Relaxed structures: Pm-3m NbIr3(100) on P42/nmc ZrO2(001)

4 cells of NbIr3(100) on 5 of ZrO2(001), with [001] along [120]; the film is strained by +3.4% and +3.4% in the plane and −2.2% along its normal. The learned potential PET-MAD placed the film on the substrate, for up to three pairs of terminations. DFT then relaxed up to 6 Å on each side of the interface, with the rest of the substrate held and the rest of the film rigid, and the same atoms of each slab alone.

The interface (36 Ir, 12 Nb, 70 O and 35 Zr atoms), relaxed in r2SCAN+rVV10:
153
Lattice="3.5958 7.1917 0 -7.1917 3.5958 0 0 0 43.2" pbc="T T F"
O -5.412 3.603 7.282
O -1.817 3.603 7.282
O 1.779 3.603 7.282
O -1.817 7.199 7.282
O 1.779 7.199 7.282
Zr -1.815 1.804 8.229
Zr -5.41 5.4 8.229
Zr -1.815 5.4 8.229
Zr 1.781 5.4 8.229
Zr -1.815 8.995 8.229
O -3.612 1.808 9.166
O -0.016 1.808 9.166
O -3.612 5.404 9.166
O -0.016 5.404 9.166
O -3.612 9 9.166
O -5.41 3.605 9.899
O -1.815 3.605 9.899
O 1.781 3.605 9.899
O -1.815 7.201 9.899
O 1.781 7.201 9.899
Zr -3.615 3.597 10.869
Zr -0.019 3.597 10.869
Zr -3.615 7.193 10.869
Zr -0.019 7.193 10.869
Zr 3.577 7.193 10.869
O -0.006 1.799 11.874
O -3.602 5.395 11.874
O -0.006 5.395 11.874
O -3.602 8.991 11.874
O -0.006 8.991 11.874
O -5.395 3.596 12.479
O -1.799 3.596 12.479
O 1.796 3.596 12.479
O -1.8 7.192 12.479
O 1.796 7.192 12.479
Zr -1.798 1.798 13.488
Zr -5.394 5.394 13.488
Zr -1.798 5.394 13.488
Zr 1.798 5.394 13.488
Zr -1.798 8.99 13.488
O -3.596 1.798 14.529
O 0 1.798 14.529
O -3.596 5.394 14.529
O 0 5.394 14.529
O -3.596 8.99 14.529
O -5.394 3.596 15.048
O -1.798 3.596 15.048
O 1.798 3.596 15.048
O -1.798 7.192 15.048
O 1.798 7.192 15.048
Zr 0 0 16.089
Zr -3.596 3.596 16.089
Zr 0 3.596 16.089
Zr -3.596 7.192 16.089
Zr 0 7.192 16.089
O -3.596 1.798 17.13
O 0 1.798 17.13
O -3.596 5.394 17.13
O 0 5.394 17.13
O -3.596 8.99 17.13
O -5.394 3.596 17.648
O -1.798 3.596 17.648
O 1.798 3.596 17.648
O -1.798 7.192 17.648
O 1.798 7.192 17.648
Zr -1.798 1.798 18.689
Zr -5.394 5.394 18.689
Zr -1.798 5.394 18.689
Zr 1.798 5.394 18.689
Zr -1.798 8.99 18.689
O 0.001 1.8 19.692
O -0.014 5.442 19.723
O -3.616 5.485 19.732
O 0.02 8.908 19.726
O -3.584 8.955 19.722
O 1.716 3.644 20.203
O 1.878 7.157 20.204
O -5.329 3.586 20.274
O -1.863 3.621 20.273
O -1.798 7.203 20.404
Zr -3.697 7.178 21.199
Zr 0.101 7.23 21.202
Zr -7.106 3.614 21.3
Zr -0.086 3.603 21.303
Zr -3.594 3.615 21.493
O -0.014 1.809 22.192
O -3.406 5.527 22.388
O -0.15 5.48 22.375
O -3.445 8.926 22.375
O -0.187 8.891 22.384
O 1.787 3.607 22.724
O 1.799 7.2 22.729
O -1.863 3.501 22.917
O -5.333 3.728 22.91
Zr 1.802 5.402 23.65
Zr -1.875 1.68 23.953
Zr -5.314 5.543 23.962
Zr -1.655 5.213 24.129
Zr -1.936 9.215 24.127
O -1.795 7.215 24.494
O -0.002 1.842 24.665
O -3.579 2.236 24.954
O -3.605 5.013 24.961
O 0.355 4.973 24.962
O -3.948 9.489 24.953
Nb -3.59 3.625 26.55
Ir -4.545 6.319 26.537
Ir 0.952 8.138 26.542
Ir -0.951 4.519 26.605
Ir -2.64 9.934 26.598
Nb 0 1.836 26.661
Nb 1.804 5.429 26.659
Nb -1.795 7.225 26.658
Ir -1.813 2.755 28.413
Ir 0.964 3.607 28.393
Ir -5.374 4.509 28.409
Ir -2.669 5.43 28.41
Ir 0 6.346 28.391
Ir 2.639 7.252 28.394
Ir -3.588 8.109 28.392
Ir -0.924 9.025 28.411
Ir -0.885 4.529 30.325
Ir -4.487 6.32 30.343
Ir 0.896 8.135 30.343
Ir -2.706 9.927 30.325
Nb 0.004 1.833 30.393
Nb -3.594 3.632 30.393
Nb 1.8 5.43 30.396
Nb -1.795 7.227 30.393
Ir -1.795 2.733 32.19
Ir 0.901 3.632 32.191
Ir -5.391 4.531 32.19
Ir -2.695 5.43 32.191
Ir 0.003 6.329 32.19
Ir 2.699 7.228 32.191
Ir -3.593 8.127 32.19
Ir -0.897 9.025 32.191
Ir -0.895 4.528 34.14
Ir -4.491 6.326 34.14
Ir 0.903 8.124 34.14
Ir -2.693 9.922 34.14
Nb 0.004 1.835 34.21
Nb -3.591 3.633 34.21
Nb 1.802 5.431 34.21
Nb -1.793 7.229 34.21
Ir -1.793 2.729 35.893
Ir 0.905 3.632 35.894
Ir -5.389 4.527 35.893
Ir -2.691 5.43 35.894
Ir 0.005 6.324 35.893
Ir 2.703 7.228 35.894
Ir -3.591 8.122 35.893
Ir -0.893 9.026 35.894

The strained slab of Pm-3m NbIr3(100) alone (36 Ir and 12 Nb atoms), relaxed in r2SCAN+rVV10:
48
Lattice="3.5958 7.1917 0 -7.1917 3.5958 0 0 0 22.4" pbc="T T F"
Nb 0.004 1.846 6.592
Nb -3.592 3.644 6.592
Ir -0.894 4.542 6.62
Nb 1.802 5.442 6.592
Ir -4.49 6.34 6.62
Nb -1.794 7.239 6.592
Ir 0.904 8.138 6.62
Ir -2.692 9.936 6.62
Ir -1.794 2.744 8.367
Ir 0.903 3.643 8.367
Ir -5.389 4.542 8.367
Ir -2.692 5.441 8.367
Ir 0.004 6.34 8.367
Ir 2.701 7.239 8.367
Ir -3.592 8.138 8.367
Ir -0.895 9.037 8.367
Nb 0.004 1.845 10.345
Nb -3.591 3.643 10.345
Ir -0.895 4.542 10.324
Nb 1.802 5.441 10.345
Ir -4.491 6.34 10.324
Nb -1.793 7.239 10.345
Ir 0.903 8.138 10.324
Ir -2.693 9.936 10.324
Ir -1.794 2.744 12.15
Ir 0.903 3.643 12.151
Ir -5.389 4.542 12.15
Ir -2.693 5.441 12.151
Ir 0.004 6.34 12.15
Ir 2.701 7.239 12.151
Ir -3.592 8.138 12.15
Ir -0.895 9.037 12.151
Ir -0.894 4.54 14.1
Ir -4.489 6.338 14.1
Ir 0.904 8.136 14.1
Ir -2.692 9.934 14.1
Nb 0.006 1.847 14.17
Nb -3.59 3.645 14.17
Nb 1.804 5.442 14.17
Nb -1.792 7.24 14.17
Ir -1.792 2.74 15.853
Ir 0.907 3.644 15.853
Ir -5.388 4.538 15.853
Ir -2.689 5.442 15.853
Ir 0.006 6.336 15.853
Ir 2.705 7.239 15.853
Ir -3.59 8.134 15.853
Ir -0.891 9.037 15.853

The interface (36 Ir, 12 Nb, 70 O and 35 Zr atoms), relaxed in r2SCAN+rVV10:
153
Lattice="3.5958 7.1917 0 -7.1917 3.5958 0 0 0 43.2" pbc="T T F"
O -5.412 3.603 7.226
O -1.817 3.603 7.226
O 1.779 3.603 7.226
O -1.817 7.199 7.226
O 1.779 7.199 7.226
Zr -1.815 1.804 8.173
Zr -5.41 5.4 8.173
Zr -1.815 5.4 8.173
Zr 1.781 5.4 8.173
Zr -1.815 8.995 8.173
O -3.612 1.808 9.111
O -0.016 1.808 9.111
O -3.612 5.404 9.111
O -0.016 5.404 9.111
O -3.612 9 9.111
O -5.41 3.605 9.843
O -1.815 3.605 9.843
O 1.781 3.605 9.843
O -1.815 7.201 9.843
O 1.781 7.201 9.843
Zr -3.615 3.597 10.813
Zr -0.019 3.597 10.813
Zr -3.615 7.193 10.813
Zr -0.019 7.193 10.813
Zr 3.577 7.193 10.813
O -0.006 1.799 11.818
O -3.602 5.395 11.818
O -0.006 5.395 11.818
O -3.602 8.991 11.818
O -0.006 8.991 11.818
O -5.395 3.596 12.423
O -1.799 3.596 12.423
O 1.796 3.596 12.423
O -1.8 7.192 12.423
O 1.796 7.192 12.423
Zr -1.798 1.798 13.432
Zr -5.394 5.394 13.432
Zr -1.798 5.394 13.432
Zr 1.798 5.394 13.432
Zr -1.798 8.99 13.432
O -3.596 1.798 14.473
O 0 1.798 14.473
O -3.596 5.394 14.473
O 0 5.394 14.473
O -3.596 8.99 14.473
O -5.394 3.596 14.992
O -1.798 3.596 14.992
O 1.798 3.596 14.992
O -1.798 7.192 14.992
O 1.798 7.192 14.992
Zr 0 0 16.033
Zr -3.596 3.596 16.033
Zr 0 3.596 16.033
Zr -3.596 7.192 16.033
Zr 0 7.192 16.033
O -3.596 1.798 17.074
O 0 1.798 17.074
O -3.596 5.394 17.074
O 0 5.394 17.074
O -3.596 8.99 17.074
O -5.394 3.596 17.593
O -1.798 3.596 17.593
O 1.798 3.596 17.593
O -1.798 7.192 17.593
O 1.798 7.192 17.593
Zr -1.798 1.798 18.634
Zr -5.394 5.394 18.634
Zr -1.798 5.394 18.634
Zr 1.798 5.394 18.634
Zr -1.798 8.99 18.634
O -3.595 1.806 19.635
O -0.002 1.812 19.668
O -3.598 5.408 19.653
O 0 5.409 19.659
O -3.596 8.996 19.666
O -5.4 3.613 20.22
O -1.805 3.624 20.223
O 1.793 3.619 20.249
O -1.793 7.202 20.227
O 1.804 7.208 20.22
Zr -3.616 3.655 21.23
Zr -0.012 3.654 21.245
Zr -3.589 7.223 21.246
Zr 0.019 7.21 21.224
Zr 0 0.044 21.274
O -3.613 1.829 22.185
O -3.666 5.431 22.229
O 0.031 5.438 22.25
O 0.007 1.867 22.265
O -3.617 9.01 22.269
O -5.469 3.632 22.872
O -1.75 3.666 22.864
O -1.892 7.202 22.878
O 1.862 7.249 22.871
O 1.788 3.649 22.991
Zr -1.79 1.879 23.782
Zr -1.826 8.999 23.785
Zr -5.413 5.429 23.879
Zr -1.784 5.439 23.905
Zr 1.811 5.463 23.906
O -3.606 1.95 24.61
O -3.634 4.974 24.682
O 0.041 6.032 24.674
O -0.069 1.68 24.886
O -3.534 9.367 24.877
Ir -0.002 0.147 26.498
Ir -0.927 2.889 26.517
Ir -2.674 8.208 26.524
Ir -3.598 1.951 26.597
Ir 1.795 3.751 26.611
Ir -4.474 4.706 26.577
Ir 0.873 6.383 26.574
Ir -1.799 5.548 26.699
Nb -1.796 1.035 28.249
Ir 0.909 1.897 28.346
Nb -5.4 2.865 28.252
Nb 0.014 4.62 28.293
Ir 2.678 5.598 28.348
Nb -3.613 6.472 28.293
Ir -2.656 3.676 28.375
Ir -0.941 7.42 28.379
Ir -0.004 0.154 30.304
Ir -3.597 1.952 30.31
Ir -0.901 2.853 30.308
Ir 1.794 3.749 30.294
Ir -4.501 4.641 30.297
Ir -1.801 5.548 30.293
Ir 0.901 6.454 30.297
Ir -2.701 8.24 30.308
Nb -1.802 1.053 32.092
Nb -5.398 2.851 32.092
Nb -0.004 4.649 32.092
Nb -3.6 6.447 32.092
Ir 0.898 1.952 32.159
Ir -2.698 3.75 32.159
Ir 2.696 5.548 32.159
Ir -0.9 7.345 32.159
Ir -0.003 0.155 34.099
Ir -3.599 1.953 34.099
Ir -0.901 2.847 34.097
Ir 1.795 3.751 34.099
Ir -4.497 4.645 34.097
Ir -1.801 5.549 34.099
Ir 0.897 6.443 34.097
Ir -2.699 8.241 34.097
Nb -1.803 1.054 35.866
Ir 0.902 1.949 35.886
Nb -5.399 2.852 35.866
Ir -2.693 3.747 35.886
Nb -0.005 4.65 35.866
Ir 2.7 5.545 35.886
Nb -3.601 6.448 35.866
Ir -0.896 7.343 35.886

The strained slab of Pm-3m NbIr3(100) alone (36 Ir and 12 Nb atoms), relaxed in r2SCAN+rVV10:
48
Lattice="3.5958 7.1917 0 -7.1917 3.5958 0 0 0 22.4" pbc="T T F"
Ir 0.005 0.253 6.596
Ir -3.591 2.05 6.596
Ir -0.894 2.95 6.596
Ir 1.803 3.848 6.596
Ir -4.49 4.747 6.596
Ir -1.793 5.646 6.596
Ir 0.904 6.545 6.596
Ir -2.692 8.343 6.596
Nb -1.793 1.152 8.232
Nb -5.389 2.95 8.232
Nb 0.005 4.748 8.232
Nb -3.591 6.546 8.232
Ir 0.904 2.05 8.329
Ir -2.692 3.848 8.329
Ir 2.702 5.646 8.329
Ir -0.894 7.444 8.329
Ir 0.005 0.253 10.284
Ir -3.591 2.051 10.284
Ir -0.894 2.949 10.284
Ir 1.803 3.849 10.284
Ir -4.49 4.747 10.284
Ir -1.793 5.646 10.284
Ir 0.904 6.545 10.284
Ir -2.692 8.343 10.284
Nb -1.794 1.152 12.059
Ir 0.905 2.05 12.126
Nb -5.39 2.95 12.059
Ir -2.691 3.848 12.126
Nb 0.004 4.748 12.059
Ir 2.703 5.646 12.126
Nb -3.592 6.546 12.059
Ir -0.893 7.444 12.126
Ir 0.005 0.254 14.066
Ir -3.591 2.052 14.066
Ir -0.893 2.946 14.064
Ir 1.802 3.85 14.066
Ir -4.489 4.744 14.064
Ir -1.793 5.647 14.066
Ir 0.905 6.542 14.064
Ir -2.691 8.34 14.064
Nb -1.795 1.153 15.833
Nb -5.391 2.951 15.833
Nb 0.003 4.749 15.833
Nb -3.593 6.547 15.833
Ir 0.91 2.048 15.852
Ir -2.686 3.846 15.852
Ir 2.708 5.644 15.852
Ir -0.888 7.441 15.852
